Relaxed crystal structures

Li3GdSb2 (P-3m1), relaxed in PBE:
{"group": "P-3m1", "cell": {"a": 4.565, "c": 7.212}, "sites": [["Li", "1a", 0, 0, 0], ["Li", "2d", "1/3", "2/3", 0.1486], ["Gd", "1b", 0, 0, 0.5], ["Sb", "2d", "1/3", "2/3", 0.7502]]}

Li3LaSb2 (P-3m1), relaxed in PBE:
{"group": "P-3m1", "cell": {"a": 4.639, "c": 7.456}, "sites": [["Li", "1a", 0, 0, 0], ["Li", "2d", "1/3", "2/3", 0.1431], ["La", "1b", 0, 0, 0.5], ["Sb", "2d", "1/3", "2/3", 0.7583]]}

Li3YAs2 (P-3m1), relaxed in PBE:
{"group": "P-3m1", "cell": {"a": 4.235, "c": 6.783}, "sites": [["Li", "1a", 0, 0, 0], ["Li", "2d", "1/3", "2/3", 0.1484], ["Y", "1b", 0, 0, 0.5], ["As", "2d", "1/3", "2/3", 0.7511]]}

LaAuAs (P-3m1), relaxed in PBE:
{"group": "P-3m1", "cell": {"a": 4.414, "c": 8.636}, "sites": [["La", "1a", 0, 0, 0], ["Au", "2d", "1/3", "2/3", 0.2244], ["La", "1b", 0, 0, 0.5], ["As", "2d", "1/3", "2/3", 0.7197]]}
